Relaxed structures from a DFT study of atomic Ta adsorbed on N-terminated ε-TaN(10-11)

They can include metastable forms and reference structures, such as a clean host or a free molecule. Learned potentials proposed many of the starting structures, and made any amorphous part.

A slab (N48Ta49), relaxed in rev-vdW-DF2 with the first 56 atoms held:
97
Lattice="10.7408 0 0 0 10.4199 0 0 0 22.5" pbc="T T F"
N 3.712 1.023 6
N 9.083 3.628 6
N 3.712 6.233 6
N 9.083 8.838 6
Ta 5.541 0 6.553
Ta 0.17 2.605 6.553
Ta 5.541 5.21 6.553
Ta 0.17 7.815 6.553
Ta 2.224 0 6.961
N 7.594 0.559 6.961
Ta 7.594 2.605 6.961
N 2.224 3.164 6.961
Ta 2.224 5.21 6.961
N 7.594 5.769 6.961
Ta 7.594 7.815 6.961
N 2.224 8.374 6.961
Ta 9.648 0 7.369
Ta 4.277 2.605 7.369
Ta 9.648 5.21 7.369
Ta 4.277 7.815 7.369
N 0.735 1.023 7.922
N 6.106 3.628 7.922
N 0.735 6.233 7.922
N 6.106 8.838 7.922
N 5.292 1.023 8.447
N 10.662 3.628 8.447
N 5.292 6.233 8.447
N 10.662 8.838 8.447
Ta 7.12 0 9
Ta 1.75 2.605 9
Ta 7.12 5.21 9
Ta 1.75 7.815 9
Ta 3.803 0 9.408
N 9.174 0.559 9.408
Ta 9.174 2.605 9.408
N 3.803 3.164 9.408
Ta 3.803 5.21 9.408
N 9.174 5.769 9.408
Ta 9.174 7.815 9.408
N 3.803 8.374 9.408
Ta 0.486 0 9.816
Ta 5.857 2.605 9.816
Ta 0.486 5.21 9.816
Ta 5.857 7.815 9.816
N 2.315 1.023 10.369
N 7.685 3.628 10.369
N 2.315 6.233 10.369
N 7.685 8.838 10.369
N 6.872 1.023 10.894
N 1.501 3.628 10.894
N 6.872 6.233 10.894
N 1.501 8.838 10.894
Ta 8.7 0 11.447
Ta 3.33 2.605 11.447
Ta 8.7 5.21 11.447
Ta 3.33 7.815 11.447
N 0.018 0.567 11.835
Ta 5.399 5.184 11.849
Ta 0.016 2.603 11.853
N 5.38 3.145 11.863
N 0.015 5.769 11.859
Ta 0.026 7.809 11.867
N 5.384 8.368 11.855
Ta 5.383 10.412 11.854
Ta 7.432 2.607 12.268
Ta 2.075 5.21 12.271
Ta 7.438 7.811 12.273
Ta 2.074 10.404 12.253
N 3.891 1.024 12.793
N 9.265 3.63 12.805
N 3.92 6.218 12.786
N 9.264 8.844 12.791
N 8.396 1.011 13.333
N 3.039 3.596 13.348
N 3.074 8.789 13.34
N 8.424 6.222 13.357
Ta 10.28 0.051 13.877
Ta 4.975 2.575 13.941
Ta 10.348 5.256 13.939
Ta 4.998 7.788 13.927
N 1.595 0.58 14.214
Ta 1.481 2.629 14.314
N 6.995 3.179 14.323
Ta 6.878 5.191 14.268
N 1.661 5.794 14.337
Ta 1.539 7.809 14.299
N 7.012 8.387 14.341
Ta 6.855 10.401 14.285
Ta 9.093 2.643 14.603
Ta 3.729 5.237 14.592
Ta 9.127 7.898 14.599
Ta 3.669 10.366 14.668
N 5.363 0.935 15.157
N 10.734 3.634 15.157
N 5.389 6.169 15.162
N 0.042 8.899 15.345
Ta 1.252 10.309 16.072

A slab (N48Ta49), relaxed in rev-vdW-DF2 with the first 56 atoms held:
97
Lattice="10.7408 0 0 0 10.4199 0 0 0 22.5" pbc="T T F"
N 3.712 1.023 6
N 9.083 3.628 6
N 3.712 6.233 6
N 9.083 8.838 6
Ta 5.541 0 6.553
Ta 0.17 2.605 6.553
Ta 5.541 5.21 6.553
Ta 0.17 7.815 6.553
Ta 2.224 0 6.961
N 7.594 0.559 6.961
Ta 7.594 2.605 6.961
N 2.224 3.164 6.961
Ta 2.224 5.21 6.961
N 7.594 5.769 6.961
Ta 7.594 7.815 6.961
N 2.224 8.374 6.961
Ta 9.648 0 7.369
Ta 4.277 2.605 7.369
Ta 9.648 5.21 7.369
Ta 4.277 7.815 7.369
N 0.735 1.023 7.922
N 6.106 3.628 7.922
N 0.735 6.233 7.922
N 6.106 8.838 7.922
N 5.292 1.023 8.447
N 10.662 3.628 8.447
N 5.292 6.233 8.447
N 10.662 8.838 8.447
Ta 7.12 0 9
Ta 1.75 2.605 9
Ta 7.12 5.21 9
Ta 1.75 7.815 9
Ta 3.803 0 9.408
N 9.174 0.559 9.408
Ta 9.174 2.605 9.408
N 3.803 3.164 9.408
Ta 3.803 5.21 9.408
N 9.174 5.769 9.408
Ta 9.174 7.815 9.408
N 3.803 8.374 9.408
Ta 0.486 0 9.816
Ta 5.857 2.605 9.816
Ta 0.486 5.21 9.816
Ta 5.857 7.815 9.816
N 2.315 1.023 10.369
N 7.685 3.628 10.369
N 2.315 6.233 10.369
N 7.685 8.838 10.369
N 6.872 1.023 10.894
N 1.501 3.628 10.894
N 6.872 6.233 10.894
N 1.501 8.838 10.894
Ta 8.7 0 11.447
Ta 3.33 2.605 11.447
Ta 8.7 5.21 11.447
Ta 3.33 7.815 11.447
N 5.389 3.171 11.835
Ta 0.029 7.789 11.849
N 0.014 0.554 11.855
Ta 0.012 2.597 11.854
Ta 5.387 5.207 11.853
N 0.01 5.75 11.862
N 5.386 8.374 11.859
Ta 5.396 10.415 11.867
Ta 7.445 2.59 12.253
Ta 2.061 5.212 12.267
Ta 7.446 7.815 12.272
Ta 2.068 10.416 12.273
N 3.893 1.029 12.791
N 9.261 3.628 12.793
N 3.896 6.235 12.805
N 9.291 8.822 12.787
N 8.443 0.974 13.34
N 3.025 3.616 13.334
N 8.409 6.201 13.348
N 3.054 8.827 13.357
Ta 4.909 2.657 13.877
Ta 10.345 5.181 13.942
Ta 4.978 7.862 13.939
Ta 10.368 10.393 13.927
N 6.966 3.184 14.216
N 1.642 0.573 14.339
Ta 1.485 2.586 14.285
Ta 6.851 5.234 14.313
N 1.624 5.784 14.323
Ta 1.508 7.796 14.267
N 7.032 8.4 14.337
Ta 6.908 10.415 14.3
Ta 3.756 0.082 14.599
Ta 3.723 5.248 14.602
Ta 9.1 7.841 14.591
Ta 9.04 2.55 14.669
N 10.733 3.54 15.158
N 5.364 6.24 15.157
N 0.019 8.774 15.162
N 5.411 1.085 15.345
Ta 6.621 2.493 16.073

A slab (N48Ta49), relaxed in rev-vdW-DF2 with the first 56 atoms held:
97
Lattice="10.7408 0 0 0 10.4199 0 0 0 22.5" pbc="T T F"
N 3.712 1.023 6
N 9.083 3.628 6
N 3.712 6.233 6
N 9.083 8.838 6
Ta 5.541 0 6.553
Ta 0.17 2.605 6.553
Ta 5.541 5.21 6.553
Ta 0.17 7.815 6.553
Ta 2.224 0 6.961
N 7.594 0.559 6.961
Ta 7.594 2.605 6.961
N 2.224 3.164 6.961
Ta 2.224 5.21 6.961
N 7.594 5.769 6.961
Ta 7.594 7.815 6.961
N 2.224 8.374 6.961
Ta 9.648 0 7.369
Ta 4.277 2.605 7.369
Ta 9.648 5.21 7.369
Ta 4.277 7.815 7.369
N 0.735 1.023 7.922
N 6.106 3.628 7.922
N 0.735 6.233 7.922
N 6.106 8.838 7.922
N 5.292 1.023 8.447
N 10.662 3.628 8.447
N 5.292 6.233 8.447
N 10.662 8.838 8.447
Ta 7.12 0 9
Ta 1.75 2.605 9
Ta 7.12 5.21 9
Ta 1.75 7.815 9
Ta 3.803 0 9.408
N 9.174 0.559 9.408
Ta 9.174 2.605 9.408
N 3.803 3.164 9.408
Ta 3.803 5.21 9.408
N 9.174 5.769 9.408
Ta 9.174 7.815 9.408
N 3.803 8.374 9.408
Ta 0.486 0 9.816
Ta 5.857 2.605 9.816
Ta 0.486 5.21 9.816
Ta 5.857 7.815 9.816
N 2.315 1.023 10.369
N 7.685 3.628 10.369
N 2.315 6.233 10.369
N 7.685 8.838 10.369
N 6.872 1.023 10.894
N 1.501 3.628 10.894
N 6.872 6.233 10.894
N 1.501 8.838 10.894
Ta 8.7 0 11.447
Ta 3.33 2.605 11.447
Ta 8.7 5.21 11.447
Ta 3.33 7.815 11.447
N 0.021 0.571 11.801
Ta 0.015 2.603 11.862
N 5.384 3.158 11.857
Ta 5.389 5.197 11.851
N 0.012 5.765 11.871
Ta 0.026 7.805 11.869
N 5.377 8.373 11.856
Ta 5.387 10.412 11.851
Ta 7.434 7.803 12.249
Ta 7.446 2.616 12.271
Ta 2.063 5.213 12.271
Ta 2.082 10.405 12.265
N 3.923 1.019 12.802
N 9.267 3.63 12.824
N 3.896 6.227 12.79
N 9.269 8.837 12.8
N 8.416 0.998 13.301
N 3.045 3.612 13.341
N 8.412 6.204 13.37
N 3.011 8.783 13.364
Ta 10.373 0.029 13.839
Ta 5.001 2.599 13.946
Ta 4.954 7.835 13.918
Ta 10.348 5.205 13.951
N 1.655 0.579 14.306
Ta 1.51 2.594 14.258
N 7.002 3.196 14.323
Ta 6.853 5.203 14.266
N 1.619 5.843 14.326
Ta 1.417 7.862 14.335
N 6.963 8.382 14.266
Ta 7.007 10.401 14.459
Ta 3.761 0.029 14.611
Ta 3.713 5.254 14.595
Ta 8.982 7.926 14.621
Ta 9.075 2.51 14.657
N 5.396 0.964 15.192
N 0.003 3.533 15.155
N 5.361 6.191 15.155
N 10.69 8.968 15.419
Ta 9.319 10.175 16.273
